Relaxed point defects in GeSi4 (R3m)

Each is one defect in a periodic cell, named by the atoms that it adds and removes. Nearby atoms may have rearranged, and its site needn't be the most stable one. Unless it was free, the lattice is the bulk crystal's, which may come from another functional.

One Ge vacancy (Ge13Si56, charge +2), loosely relaxed in r2SCAN:
69
Lattice="-7.7556 -6.7165 0 1.9389 -10.0748 0 0 -2.2388 15.8287" pbc="T T T"
Ge -1.907 -3.378 0.012
Si -0.007 -6.728 2.332
Si -5.815 -16.781 2.394
Si -3.867 -13.435 2.38
Si -5.819 -10.065 2.352
Si -1.921 -10.082 2.398
Si -3.872 -6.714 2.378
Si -1.905 -3.381 2.437
Si -5.827 -14.52 3.132
Si -3.895 -11.191 3.12
Si -5.814 -7.826 3.134
Si -1.934 -7.848 3.136
Si 0.022 -11.208 3.158
Si -3.859 -4.484 3.161
Si 0.077 -4.537 3.184
Si -3.948 -11.1 5.45
Si -5.958 -14.346 5.482
Si 0.051 -11.257 5.491
Si -1.95 -7.903 5.479
Si -5.889 -7.756 5.475
Si 0.4 -4.819 5.539
Si -3.822 -4.468 5.504
Ge -3.954 -15.512 6.334
Ge -2.01 -12.267 6.335
Ge 0.071 -2.37 6.346
Ge 0.003 -8.963 6.361
Ge -3.969 -8.883 6.364
Ge -1.857 -5.659 6.353
Si -3.913 -15.67 8.732
Si -1.942 -12.285 8.737
Si -1.959 -5.59 8.746
Si -0.026 -2.245 8.745
Si -0.014 -8.973 8.756
Si -3.885 -8.933 8.756
Si -5.834 -12.305 9.096
Si -5.826 -16.8 9.516
Si -3.834 -13.454 9.517
Si -1.954 -10.068 9.525
Si -5.825 -10.018 9.538
Si -0.055 -6.751 9.53
Si -3.898 -6.701 9.502
Si -1.952 -3.36 9.511
Si -5.832 -16.799 11.871
Si -3.892 -13.422 11.907
Si -0.018 -13.426 11.867
Si -5.827 -10.079 11.918
Si -1.948 -10.069 11.877
Si -3.894 -6.703 11.86
Si -0.002 -6.71 11.906
Si -5.814 -14.566 12.639
Si -1.926 -14.562 12.649
Si -0.009 -11.2 12.643
Si -5.821 -7.825 12.638
Si -1.959 -7.835 12.629
Si -0.018 -4.471 12.647
Si -3.871 -11.19 12.651
Si -5.816 -14.556 14.985
Si -1.931 -14.559 15.011
Si -3.875 -11.195 14.999
Si -0.007 -11.2 14.991
Si -5.817 -7.838 14.99
Si -1.944 -7.828 14.976
Si -0.005 -4.47 14.997
Ge -5.815 -19.02 15.812
Ge -3.868 -15.679 15.807
Ge -5.812 -12.317 15.788
Ge -1.934 -12.33 15.82
Ge -3.868 -8.957 15.802
Ge -0.001 -8.963 15.773

One Ge vacancy (Ge13Si56, charge -2), loosely relaxed in r2SCAN:
69
Lattice="-7.7556 -6.7165 0 1.9389 -10.0748 0 0 -2.2388 15.8287" pbc="T T T"
Si -5.821 -16.975 2.133
Si -3.9 -13.519 2.369
Si -5.797 -10.111 2.356
Si -1.93 -10.146 2.371
Si -3.88 -6.76 2.379
Si 0.017 -6.782 2.364
Si -1.939 -3.391 2.388
Si -5.817 -14.722 3.06
Si -3.876 -11.266 3.131
Si -5.826 -7.883 3.139
Si -1.927 -7.897 3.132
Si -3.868 -4.529 3.147
Si 0.021 -4.524 3.131
Si 0.034 -11.237 3.165
Si -5.824 -14.623 5.442
Si -3.885 -11.232 5.486
Si 0.001 -11.204 5.518
Si -5.82 -7.852 5.493
Si -1.939 -7.868 5.49
Si -3.88 -4.499 5.506
Si 0.001 -4.51 5.487
Ge -3.873 -15.701 6.341
Ge -5.812 -12.377 6.298
Ge -1.931 -12.335 6.336
Ge -3.875 -8.989 6.317
Ge -1.929 -5.634 6.331
Ge 0.011 -2.269 6.334
Ge 0.008 -8.973 6.362
Si -5.823 -12.333 8.721
Si -3.883 -8.969 8.735
Si -1.942 -5.609 8.747
Si -0.007 -2.247 8.745
Si -3.884 -15.675 8.756
Si -1.941 -12.313 8.752
Si -0.004 -8.93 8.785
Si -5.817 -16.795 9.536
Si -3.875 -13.435 9.528
Si -5.809 -10.099 9.496
Si -1.933 -10.073 9.537
Si -3.876 -6.736 9.523
Si -1.942 -3.375 9.515
Si 0.01 -6.684 9.59
Si -5.837 -16.776 11.899
Si -3.887 -13.411 11.893
Si -5.852 -10.073 11.852
Si -1.945 -10.039 11.903
Si -3.888 -6.707 11.891
Si -1.933 -3.358 11.869
Si -0.002 -6.562 11.984
Si -5.821 -7.849 12.642
Si -1.939 -14.55 12.654
Si -5.835 -14.514 12.674
Si -3.888 -11.165 12.663
Si -0.016 -11.206 12.655
Si -1.913 -7.785 12.67
Si -0.001 -4.292 12.902
Si -1.968 -14.672 15.011
Si -5.844 -14.467 15.029
Si 0.152 -11.471 14.996
Si -3.87 -11.194 15.024
Si -6.004 -8.137 14.986
Si -1.845 -7.728 15.024
Si -0.027 -3.173 15.43
Ge -3.981 -15.829 15.785
Ge -1.944 -12.392 15.781
Ge -6.005 -12.065 15.778
Ge 0.041 -9.074 15.778
Ge -3.842 -8.908 15.791
Ge -1.728 -5.329 15.811

One Ge vacancy (Ge13Si56, charge +1, atomic moments summing to 0.4 μB), loosely relaxed in r2SCAN:
69
Lattice="-7.7556 -6.7165 0 1.9389 -10.0748 0 0 -2.2388 15.8287" pbc="T T T"
Ge -1.94 -10.094 0.001
Ge -1.911 -3.374 0.015
Si -0.021 -6.727 2.322
Si -5.824 -16.775 2.4
Si -3.882 -13.432 2.389
Si -5.832 -10.066 2.361
Si -1.934 -10.084 2.41
Si -3.884 -6.71 2.387
Si -1.912 -3.381 2.437
Si -5.843 -14.514 3.142
Si -3.91 -11.193 3.144
Si -5.825 -7.825 3.147
Si -1.944 -7.847 3.143
Si 0.013 -11.208 3.167
Si -3.869 -4.478 3.17
Si 0.059 -4.539 3.185
Si -5.994 -14.258 5.489
Si 0.048 -11.261 5.503
Si -3.986 -11.115 5.485
Si -1.959 -7.908 5.488
Si -5.904 -7.742 5.49
Si 0.406 -4.867 5.523
Si -3.835 -4.464 5.515
Ge -3.982 -15.483 6.345
Ge -2.019 -12.262 6.353
Ge 0.005 -8.957 6.368
Ge -3.981 -8.879 6.379
Ge -1.865 -5.657 6.357
Ge 0.073 -2.393 6.35
Si -3.897 -15.651 8.746
Si -5.803 -12.307 8.804
Si -1.939 -12.305 8.756
Si -0.004 -8.961 8.765
Si -3.888 -8.937 8.772
Si -1.928 -5.604 8.753
Si 0.008 -2.259 8.752
Si -5.812 -16.802 9.508
Si -3.856 -13.434 9.539
Si -5.808 -10.071 9.539
Si -1.942 -10.072 9.522
Si -3.884 -6.701 9.504
Si 0.007 -6.728 9.523
Si -1.932 -3.365 9.509
Si -5.822 -16.801 11.87
Si -3.877 -13.428 11.898
Si -0.009 -13.435 11.868
Si -5.816 -10.08 11.898
Si -1.944 -10.069 11.877
Si -3.888 -6.704 11.865
Si 0.006 -6.708 11.883
Si -5.808 -14.562 12.636
Si -0.003 -11.205 12.636
Si -5.814 -7.837 12.639
Si -1.942 -7.829 12.624
Si -0.002 -4.473 12.647
Si -1.926 -14.56 12.657
Si -3.867 -11.196 12.653
Si -5.818 -14.557 14.982
Si -1.931 -14.562 15.015
Si -3.875 -11.193 14.998
Si -0.011 -11.205 14.987
Si -5.814 -7.835 14.991
Si -1.946 -7.825 14.973
Si -0.004 -4.469 14.999
Ge -5.816 -19.019 15.816
Ge -3.872 -15.679 15.814
Ge -5.811 -12.317 15.793
Ge -3.866 -8.956 15.81
Ge -0.006 -8.967 15.765

One Ge vacancy (Ge13Si56, charge -1, atomic moments summing to 0.4 μB), loosely relaxed in r2SCAN:
69
Lattice="-7.7556 -6.7165 0 1.9389 -10.0748 0 0 -2.2388 15.8287" pbc="T T T"
Si -5.85 -16.855 2.34
Si -5.838 -10.083 2.261
Si -3.9 -13.471 2.371
Si -1.956 -10.109 2.373
Si -3.889 -6.732 2.366
Si -0.009 -6.726 2.37
Si -1.944 -3.35 2.357
Si -5.832 -14.602 3.122
Si -3.908 -11.217 3.114
Si -5.825 -7.881 3.124
Si -1.941 -7.863 3.133
Si -3.876 -4.498 3.131
Si 0.006 -4.476 3.123
Si -0.014 -11.224 3.189
Si -5.823 -14.593 5.483
Si -3.889 -11.224 5.478
Si -0.01 -11.219 5.528
Si -5.819 -7.869 5.483
Si -1.941 -7.862 5.492
Si -3.881 -4.502 5.493
Si -0.002 -4.504 5.481
Ge -3.872 -15.715 6.324
Ge -5.812 -12.353 6.314
Ge -1.94 -12.348 6.34
Ge -3.869 -8.992 6.322
Ge 0.006 -8.985 6.339
Ge -1.932 -5.628 6.33
Ge 0.01 -2.277 6.334
Si -3.875 -15.712 8.741
Si -5.811 -12.353 8.725
Si -3.865 -8.993 8.736
Si 0.008 -8.99 8.745
Si -1.938 -5.636 8.748
Si 0.006 -2.285 8.746
Si -1.938 -12.352 8.756
Si -5.804 -16.84 9.522
Si -3.868 -13.476 9.518
Si -5.795 -10.123 9.505
Si -1.918 -10.113 9.528
Si -3.871 -6.765 9.532
Si 0.019 -6.756 9.513
Si -1.922 -3.408 9.542
Si -5.804 -16.845 11.887
Si -3.867 -13.471 11.878
Si -5.798 -10.138 11.865
Si -1.916 -10.106 11.894
Si -3.877 -6.767 11.904
Si 0.027 -6.75 11.872
Si -1.9 -3.427 11.921
Si -5.795 -14.603 12.658
Si -1.929 -14.601 12.665
Si 0.02 -11.253 12.671
Si -3.843 -11.229 12.657
Si -5.816 -7.919 12.666
Si -1.902 -7.857 12.666
Si 0.068 -4.549 12.711
Si -1.956 -14.638 15.018
Si -5.796 -14.479 15.007
Si 0.026 -11.292 15.03
Si -3.904 -11.2 15.007
Si -5.966 -8.062 15.022
Si -1.856 -7.673 15.015
Ge -6.076 -12.096 15.625
Ge -3.953 -15.798 15.797
Ge -1.989 -12.359 15.79
Ge 0.032 -8.956 15.79
Ge -3.842 -8.908 15.782
Ge -1.714 -5.257 15.778
Si -0.156 -2.614 15.807

One Si vacancy (Ge14Si55, charge +2), relaxed in r2SCAN:
69
Lattice="-7.7556 -6.7165 0 1.9389 -10.0748 0 0 -2.2388 15.8287" pbc="T T T"
Si -3.857 -13.448 2.347
Si -5.844 -10.09 2.36
Si -1.945 -10.095 2.376
Si 0.005 -6.759 2.372
Si -3.854 -6.661 2.354
Si -1.895 -3.394 2.359
Si -5.782 -14.475 3.178
Si -0.089 -11.281 3.192
Si -3.914 -11.205 3.183
Si -1.953 -7.85 3.172
Si -5.752 -7.843 3.177
Si 0.02 -4.501 3.193
Si -3.86 -4.443 3.177
Si -5.809 -14.587 5.51
Si -3.889 -11.202 5.513
Si 0.025 -11.187 5.51
Si -5.857 -7.812 5.508
Si -1.944 -7.834 5.513
Si -3.868 -4.477 5.517
Si -0.003 -4.493 5.53
Ge -5.817 -12.323 6.343
Ge -1.942 -12.321 6.334
Ge -3.87 -8.966 6.33
Ge -3.861 -15.665 6.363
Ge -0.001 -8.956 6.357
Ge -1.938 -5.606 6.362
Ge 0.002 -2.256 6.357
Si -1.932 -12.301 8.746
Si -3.883 -15.67 8.763
Si -5.819 -12.322 8.755
Si -3.896 -8.95 8.752
Si 0 -8.948 8.763
Si -1.949 -5.598 8.769
Si -0.006 -2.236 8.757
Si -5.813 -16.795 9.522
Si -3.869 -13.432 9.501
Si -5.82 -10.08 9.514
Si -1.931 -10.075 9.511
Si -3.885 -6.722 9.531
Si 0 -6.71 9.526
Si -1.932 -3.359 9.516
Si -5.821 -16.786 11.882
Si -3.873 -13.426 11.86
Si -0.003 -13.431 11.877
Si -5.818 -10.072 11.876
Si -1.941 -10.072 11.881
Si -3.883 -6.719 11.89
Si 0.001 -6.707 11.888
Si -1.934 -14.555 12.63
Si -5.807 -14.548 12.628
Si -3.872 -11.197 12.633
Si -1.931 -7.839 12.632
Si 0.022 -11.208 12.654
Si -5.83 -7.846 12.656
Si 0.005 -4.459 12.65
Si -5.811 -14.555 14.97
Si -1.93 -14.542 14.973
Si -3.882 -11.193 14.98
Si -0.027 -11.175 15.036
Si -5.786 -7.817 15.024
Si -1.93 -7.836 14.971
Si 0 -4.502 15.025
Ge -3.859 -15.654 15.79
Ge -5.798 -12.331 15.799
Ge -1.952 -12.323 15.813
Ge -7.743 -8.956 15.791
Ge -3.847 -8.961 15.798
Ge 0.012 -8.936 15.811
Ge -1.945 -5.616 15.799

One Si vacancy (Ge14Si55, charge -2), loosely relaxed in r2SCAN:
69
Lattice="-7.7556 -6.7165 0 1.9389 -10.0748 0 0 -2.2388 15.8287" pbc="T T T"
Ge -5.837 -10.039 0.004
Ge -3.892 -6.683 -0.001
Ge -0.01 -6.742 0.008
Ge -1.905 -3.31 0.001
Ge -5.816 -16.679 0.294
Si -4.026 -13.688 2.394
Si -1.973 -10.141 2.407
Si -5.852 -9.963 2.417
Si 0.122 -6.949 2.418
Si -3.87 -6.675 2.418
Si -1.834 -3.212 2.412
Si -5.837 -15.515 2.933
Si -3.973 -11.301 3.129
Si -1.955 -7.87 3.133
Si -5.963 -7.56 3.148
Si 0.038 -4.548 3.129
Si -3.829 -4.398 3.14
Si 0.17 -10.894 3.16
Si -5.816 -14.721 5.311
Si -3.893 -11.248 5.481
Si -0.001 -11.19 5.499
Si -1.926 -7.876 5.493
Si -5.786 -7.836 5.48
Si -3.872 -4.491 5.498
Si 0.017 -4.511 5.482
Ge -5.813 -12.45 6.235
Ge -3.87 -15.691 6.342
Ge -1.925 -12.338 6.322
Ge -3.868 -9 6.309
Ge -1.923 -5.63 6.313
Ge 0.026 -2.253 6.301
Ge 0.029 -8.974 6.363
Si -3.87 -15.673 8.746
Si -5.823 -12.361 8.679
Si -1.941 -12.314 8.738
Si -3.879 -8.974 8.721
Si -1.936 -5.61 8.727
Si 0.001 -2.246 8.717
Si -0.004 -8.952 8.764
Si -5.806 -16.799 9.514
Si -3.873 -13.441 9.517
Si -5.812 -10.113 9.467
Si -1.934 -10.081 9.523
Si -3.866 -6.735 9.503
Si 0.008 -6.721 9.535
Si -1.931 -3.372 9.5
Si -5.826 -10.084 11.836
Si -5.822 -16.792 11.873
Si -3.885 -13.428 11.881
Si -1.943 -10.073 11.885
Si -3.88 -6.723 11.867
Si -0.003 -6.689 11.903
Si -1.942 -3.359 11.864
Si -1.936 -14.561 12.649
Si -5.811 -7.853 12.627
Si -5.817 -14.55 12.666
Si -3.882 -11.189 12.655
Si 0.001 -11.204 12.651
Si -1.929 -7.831 12.666
Si 0.009 -4.446 12.693
Si -5.837 -14.54 15.025
Si -1.951 -14.547 15.009
Si -3.887 -11.17 15.011
Si 0.033 -11.217 14.998
Si -5.878 -7.858 14.976
Si -1.938 -7.806 15.024
Si 0.001 -4.335 15.062
Ge -3.883 -15.698 15.816
Ge -1.934 -12.308 15.819

One Si vacancy (Ge14Si55, charge +1, atomic moments summing to 0.4 μB), loosely relaxed in r2SCAN:
69
Lattice="-7.7556 -6.7165 0 1.9389 -10.0748 0 0 -2.2388 15.8287" pbc="T T T"
Ge 1.934 -10.068 0.082
Si -3.878 -13.479 2.365
Si -5.814 -10.09 2.375
Si -1.964 -10.1 2.383
Si -3.833 -6.684 2.373
Si -0.011 -6.732 2.381
Si -1.904 -3.341 2.373
Si -5.837 -14.551 3.13
Si -0.028 -11.177 3.134
Si -5.769 -7.823 3.121
Si -3.914 -11.239 3.183
Si -1.946 -7.854 3.172
Si 0.013 -4.471 3.18
Si -3.856 -4.448 3.17
Si -5.819 -14.594 5.482
Si -3.883 -11.205 5.514
Si 0.024 -11.179 5.479
Si -5.834 -7.821 5.478
Si -1.938 -7.84 5.516
Si -3.869 -4.476 5.513
Si -0.004 -4.485 5.521
Ge -3.868 -15.673 6.341
Ge -5.819 -12.33 6.326
Ge -1.931 -12.316 6.323
Ge -3.878 -8.961 6.324
Ge 0.009 -2.239 6.335
Ge 0.002 -8.961 6.359
Ge -1.937 -5.608 6.356
Si -3.881 -15.675 8.748
Si -5.821 -12.324 8.743
Si -1.927 -12.3 8.738
Si -3.89 -8.955 8.744
Si -0.003 -2.232 8.742
Si 0.003 -8.952 8.765
Si -1.945 -5.596 8.768
Si -5.809 -16.797 9.527
Si -3.866 -13.435 9.489
Si -5.819 -10.08 9.507
Si -1.931 -10.074 9.517
Si -3.882 -6.726 9.528
Si 0.004 -6.712 9.531
Si -1.928 -3.356 9.518
Si -5.818 -16.793 11.887
Si -3.874 -13.429 11.851
Si 0.001 -13.43 11.882
Si -5.819 -10.073 11.872
Si -1.936 -10.077 11.884
Si -3.888 -6.721 11.892
Si 0 -6.702 11.897
Si -5.806 -14.552 12.629
Si -1.935 -14.555 12.632
Si -3.872 -11.199 12.631
Si -1.933 -7.839 12.633
Si 0.021 -11.209 12.673
Si -5.83 -7.854 12.678
Si 0.008 -4.454 12.673
Si -5.814 -14.561 14.974
Si -1.932 -14.545 14.977
Si -3.886 -11.191 14.978
Si -1.935 -7.832 14.972
Si -0.022 -11.185 15.053
Si -5.803 -7.83 15.053
Si 0.004 -4.484 15.054
Ge -3.86 -15.659 15.805
Ge -5.796 -12.337 15.811
Ge -1.96 -12.322 15.818
Ge -3.846 -8.961 15.811
Ge 0.002 -8.938 15.815
Ge -1.942 -5.612 15.81

One Si vacancy (Ge14Si55, charge -1, atomic moments summing to 0.5 μB), loosely relaxed in r2SCAN:
69
Lattice="-7.7556 -6.7165 0 1.9389 -10.0748 0 0 -2.2388 15.8287" pbc="T T T"
Ge -1.921 -10.114 0.004
Ge 0.017 -6.772 -0.001
Ge -7.67 -6.797 0.243
Si -3.997 -13.599 2.404
Si -1.959 -10.129 2.414
Si -5.813 -10.034 2.386
Si -0.014 -6.764 2.408
Si -3.89 -6.692 2.382
Si -1.874 -3.186 2.399
Si -5.967 -7.706 2.989
Si -3.948 -11.293 3.146
Si 0.151 -10.907 3.137
Si -1.99 -7.855 3.143
Si 0.001 -4.456 3.141
Si -3.851 -4.416 3.132
Si -5.959 -14.847 3.159
Si -5.841 -7.817 5.38
Si -5.849 -14.579 5.482
Si -3.896 -11.212 5.491
Si 0 -11.16 5.473
Si -1.95 -7.838 5.495
Si -3.883 -4.465 5.485
Si -0.006 -4.459 5.494
Ge -3.881 -15.686 6.301
Ge -5.831 -12.331 6.318
Ge -1.932 -12.309 6.316
Ge -3.901 -8.954 6.286
Ge -1.936 -5.596 6.317
Ge 0.011 -2.211 6.307
Ge -0.013 -8.958 6.369
Si -3.88 -15.686 8.719
Si -5.82 -12.333 8.731
Si -1.933 -12.319 8.732
Si -3.882 -8.965 8.713
Si -1.936 -5.604 8.732
Si 0.005 -2.245 8.722
Si -0.006 -8.964 8.763
Si -5.807 -16.81 9.516
Si -3.867 -13.454 9.499
Si -5.806 -10.093 9.495
Si -1.934 -10.093 9.524
Si -3.869 -6.734 9.498
Si 0.007 -6.73 9.522
Si -1.925 -3.371 9.511
Si -5.811 -16.829 11.878
Si -3.872 -13.466 11.865
Si -5.81 -10.105 11.854
Si -1.927 -10.105 11.894
Si -3.876 -6.748 11.863
Si 0.01 -6.74 11.879
Si -1.93 -3.386 11.879
Si -5.801 -14.592 12.649
Si -3.865 -11.229 12.644
Si -5.803 -7.879 12.647
Si -1.928 -14.592 12.652
Si 0.027 -11.24 12.697
Si -1.924 -7.86 12.65
Si 0.021 -4.506 12.652
Si -5.806 -14.598 15.003
Si -1.939 -14.593 15.012
Si -3.864 -11.223 14.996
Si -5.833 -7.911 15.001
Si -1.913 -7.854 15.003
Si 0.028 -4.466 15.002
Si 0.077 -11.279 15.077
Ge -3.872 -15.75 15.824
Ge -5.8 -12.357 15.81
Ge -3.847 -8.975 15.808
Ge -1.898 -5.607 15.823

One interstitial Ge atom (Ge15Si56, charge -2), loosely relaxed in r2SCAN:
71
Lattice="-7.7556 -6.7165 0 1.9389 -10.0748 0 0 -2.2388 15.8287" pbc="T T T"
Ge -5.618 -15.343 0.417
Ge 0.889 -10.9 0.472
Si -3.837 -13.404 2.361
Si -5.823 -10.091 2.393
Si -1.948 -10.056 2.397
Si -3.873 -6.718 2.391
Si -0.007 -6.699 2.402
Si -1.946 -3.368 2.355
Si -5.796 -16.804 2.54
Si -5.782 -14.509 3.138
Si -3.863 -11.191 3.165
Si -0.025 -11.212 3.162
Si -5.773 -7.864 3.166
Si -1.928 -7.829 3.159
Si -3.868 -4.481 3.154
Si -0.006 -4.472 3.161
Si -5.81 -14.536 5.504
Si -3.873 -11.208 5.512
Si -0.03 -11.221 5.521
Si -5.806 -7.858 5.508
Si -1.928 -7.852 5.505
Si -3.877 -4.5 5.503
Si 0.004 -4.482 5.505
Ge -3.875 -15.693 6.319
Ge -3.856 -8.977 6.341
Ge 0.025 -8.98 6.319
Ge -1.917 -5.617 6.328
Ge 0.005 -2.25 6.324
Ge -1.937 -12.351 6.353
Ge -5.806 -12.32 6.351
Si -3.874 -15.67 8.727
Si -3.867 -8.955 8.747
Si 0.007 -8.964 8.725
Si -1.921 -5.598 8.73
Si 0.014 -2.235 8.722
Si -5.818 -12.304 8.753
Si -1.943 -12.325 8.75
Si -5.798 -16.801 9.502
Si -3.876 -13.444 9.513
Si -5.803 -10.07 9.506
Si -1.919 -10.09 9.508
Si -3.858 -6.708 9.485
Si 0.017 -6.739 9.506
Si -1.911 -3.361 9.486
Si -3.863 -6.724 11.83
Si -1.916 -3.372 11.837
Si -5.796 -16.802 11.865
Si -3.872 -13.451 11.865
Si -5.804 -10.083 11.854
Si -1.923 -10.106 11.865
Si 0.007 -6.741 11.862
Si -1.904 -14.56 12.609
Si -3.871 -11.215 12.629
Si 0.041 -11.227 12.64
Si -5.778 -7.852 12.619
Si -1.938 -7.869 12.614
Si 0.023 -4.505 12.615
Si -5.796 -14.574 12.65
Si -1.807 -14.439 14.936
Si -2.011 -7.932 14.948
Si -5.635 -7.726 14.942
Si -0.01 -4.646 14.944
Si -5.758 -14.61 14.996
Si -3.956 -11.226 14.966
Si -0.019 -11.161 14.991
Ge -3.673 -15.553 15.756
Ge -5.817 -12.382 15.812
Ge -1.972 -12.236 15.807
Ge -3.895 -9.035 15.818
Ge 0.001 -8.92 15.815
Ge -1.971 -5.75 15.75

One interstitial Ge atom (Ge15Si56, charge +1, atomic moments summing to 0.3 μB), loosely relaxed in r2SCAN:
71
Lattice="-7.7556 -6.7165 0 1.9389 -10.0748 0 0 -2.2388 15.8287" pbc="T T T"
Si -1.949 -3.362 2.224
Si -5.801 -16.787 2.369
Si -3.917 -13.426 2.369
Si -5.8 -10.064 2.372
Si -1.958 -10.07 2.374
Si -3.876 -6.735 2.38
Si -0.013 -6.738 2.378
Si -3.869 -11.203 3.148
Si 0.008 -11.156 3.116
Si -3.922 -4.496 3.119
Si 0.042 -4.503 3.114
Si -5.825 -14.566 3.157
Si -5.81 -7.84 3.151
Si -1.935 -7.843 3.164
Ge -1.936 -3.386 4.699
Si -5.827 -14.559 5.5
Si -3.875 -11.159 5.491
Si 0.014 -11.087 5.525
Si -5.793 -7.842 5.495
Si -1.953 -7.843 5.506
Si -3.998 -4.506 5.548
Si 0.095 -4.535 5.554
Ge -3.961 -15.718 6.401
Ge -5.705 -12.362 6.386
Ge -1.97 -12.277 6.383
Ge -3.868 -8.95 6.366
Ge -0.001 -8.878 6.412
Ge -1.944 -5.647 6.405
Ge 0.07 -2.239 6.395
Si -3.894 -15.673 8.794
Si -5.814 -12.308 8.78
Si -1.943 -12.301 8.793
Si -3.884 -8.946 8.763
Si -0.01 -8.933 8.804
Si -1.943 -5.592 8.811
Si -0.005 -2.229 8.797
Si -5.826 -16.786 9.548
Si -3.871 -13.436 9.536
Si -5.808 -10.072 9.524
Si -1.94 -10.066 9.53
Si -3.878 -6.721 9.533
Si 0.008 -6.706 9.548
Si -1.937 -3.353 9.538
Si -5.828 -16.789 11.898
Si -3.881 -13.431 11.886
Si -0.006 -13.431 11.888
Si -5.816 -10.068 11.878
Si -1.943 -10.08 11.878
Si -3.883 -6.715 11.884
Si -0.004 -6.706 11.896
Si -5.814 -14.551 12.644
Si -1.942 -14.555 12.63
Si -3.873 -11.194 12.643
Si 0.002 -11.199 12.647
Si -5.814 -7.836 12.642
Si -1.935 -7.845 12.625
Si 0.015 -4.471 12.633
Si -5.821 -14.55 14.983
Si -1.971 -14.534 14.969
Si -3.882 -11.186 14.987
Si -0.002 -11.193 14.992
Si -1.94 -7.856 14.969
Si -5.818 -7.833 14.984
Si 0.027 -4.46 14.971
Ge -1.934 -5.594 15.664
Ge -3.879 -15.678 15.794
Ge -5.804 -12.323 15.797
Ge -1.934 -12.312 15.802
Ge -7.744 -8.955 15.799
Ge -3.872 -8.955 15.804
Ge 0.012 -8.96 15.805

One interstitial Ge atom (Ge15Si56, charge -1, atomic moments summing to 0.3 μB), loosely relaxed in r2SCAN:
71
Lattice="-7.7556 -6.7165 0 1.9389 -10.0748 0 0 -2.2388 15.8287" pbc="T T T"
Ge -5.651 -15.346 0.437
Ge 0.852 -10.892 0.475
Si -3.833 -13.408 2.362
Si -5.817 -10.097 2.39
Si -1.94 -10.063 2.398
Si -3.866 -6.724 2.387
Si -0.003 -6.707 2.397
Si -1.939 -3.381 2.353
Si -5.791 -16.81 2.554
Si -5.779 -14.511 3.142
Si -3.86 -11.197 3.166
Si -0.015 -11.225 3.163
Si -5.766 -7.871 3.169
Si -1.924 -7.834 3.161
Si -3.862 -4.489 3.154
Si 0 -4.479 3.163
Si -5.807 -14.536 5.51
Si -3.874 -11.203 5.517
Si -0.025 -11.218 5.525
Si -5.806 -7.852 5.512
Si -1.925 -7.847 5.509
Si -3.873 -4.493 5.505
Si 0.004 -4.479 5.511
Ge -3.869 -15.686 6.322
Ge -3.854 -8.97 6.34
Ge 0.025 -8.976 6.323
Ge -1.918 -5.613 6.331
Ge 0.008 -2.246 6.328
Ge -5.805 -12.318 6.352
Ge -1.939 -12.345 6.353
Si -3.87 -15.672 8.727
Si -1.942 -12.327 8.748
Si -3.865 -8.957 8.744
Si 0.008 -8.962 8.728
Si -1.92 -5.599 8.732
Si 0.016 -2.236 8.726
Si -5.814 -12.306 8.752
Si -5.796 -16.8 9.5
Si -3.872 -13.445 9.511
Si -5.801 -10.072 9.506
Si -1.918 -10.091 9.502
Si -3.857 -6.714 9.487
Si 0.019 -6.736 9.506
Si -1.91 -3.363 9.485
Si -3.863 -6.724 11.837
Si -1.917 -3.371 11.835
Si -5.797 -16.799 11.862
Si -3.869 -13.448 11.863
Si -5.804 -10.081 11.855
Si -1.923 -10.104 11.858
Si 0.009 -6.736 11.862
Si -5.796 -14.569 12.644
Si -1.904 -14.559 12.606
Si -3.869 -11.212 12.625
Si 0.037 -11.222 12.627
Si -1.933 -7.869 12.608
Si -5.783 -7.848 12.617
Si 0.024 -4.5 12.614
Si -1.813 -14.456 14.934
Si -2.009 -7.932 14.94
Si -5.658 -7.738 14.945
Si -0.009 -4.635 14.945
Si -5.762 -14.593 14.991
Si -3.949 -11.221 14.964
Si -0.049 -11.154 14.974
Ge -1.963 -5.75 15.748
Ge -3.687 -15.563 15.757
Ge -5.815 -12.371 15.812
Ge -1.98 -12.254 15.812
Ge -3.896 -9.026 15.815
Ge 0.004 -8.915 15.809

One interstitial Si atom (Ge14Si57, charge -2), loosely relaxed in r2SCAN:
71
Lattice="-7.7556 -6.7165 0 1.9389 -10.0748 0 0 -2.2388 15.8287" pbc="T T T"
Ge -1.947 -10.065 0.003
Ge 0.01 -6.701 -0.001
Si -7.479 -7.984 1.809
Si -3.833 -13.502 2.403
Si -5.761 -10.147 2.393
Si -2.074 -10.042 2.411
Si -3.724 -6.668 2.367
Si 0.039 -6.685 2.411
Si -1.872 -3.241 2.364
Si -5.515 -7.931 3.08
Si -3.8 -4.447 3.131
Si -5.801 -14.463 3.218
Si -3.897 -11.293 3.189
Si -1.872 -7.816 3.176
Si 0.021 -4.428 3.161
Si -0.234 -11.163 3.255
Si 1.731 -10.001 3.678
Si -5.931 -7.74 5.389
Si -3.895 -11.164 5.542
Si -1.956 -7.817 5.524
Si -3.884 -4.438 5.496
Si -0.01 -4.446 5.512
Si -5.827 -14.46 5.555
Si -0.095 -11.193 5.564
Ge -3.876 -15.63 6.323
Ge -3.94 -8.889 6.297
Ge 0.002 -8.937 6.328
Ge -1.941 -5.57 6.321
Ge -0.035 -2.213 6.308
Ge -5.824 -12.252 6.392
Ge -1.989 -12.307 6.419
Si -3.888 -15.655 8.734
Si -0.019 -8.951 8.735
Si -3.886 -8.941 8.709
Si -1.953 -5.576 8.728
Si -0.014 -2.227 8.725
Si -5.832 -12.279 8.778
Si -1.987 -12.313 8.799
Si -5.821 -16.788 9.502
Si -3.903 -13.435 9.547
Si -1.956 -10.068 9.511
Si -5.812 -10.043 9.514
Si -3.878 -6.708 9.493
Si -0.007 -6.72 9.488
Si -1.951 -3.345 9.511
Si -3.87 -6.702 11.848
Si -0.005 -6.726 11.828
Si -5.825 -16.791 11.861
Si -3.896 -13.431 11.891
Si -5.818 -10.056 11.857
Si -1.942 -10.07 11.858
Si -1.935 -3.353 11.863
Si -5.824 -14.561 12.639
Si -1.931 -14.545 12.642
Si -3.878 -11.183 12.639
Si -0.001 -11.192 12.649
Si -5.794 -7.822 12.624
Si -1.926 -7.833 12.624
Si 0.014 -4.505 12.581
Si 0.01 -4.474 14.91
Si -5.815 -14.554 14.984
Si -1.941 -14.536 14.992
Si -3.882 -11.182 14.985
Si -0.016 -11.174 15.001
Si -5.784 -7.804 14.961
Si -1.926 -7.815 14.968
Ge -7.718 -8.931 15.68
Ge -3.862 -15.669 15.826
Ge -5.81 -12.313 15.805
Ge -3.846 -8.942 15.797
Ge -1.915 -5.576 15.784
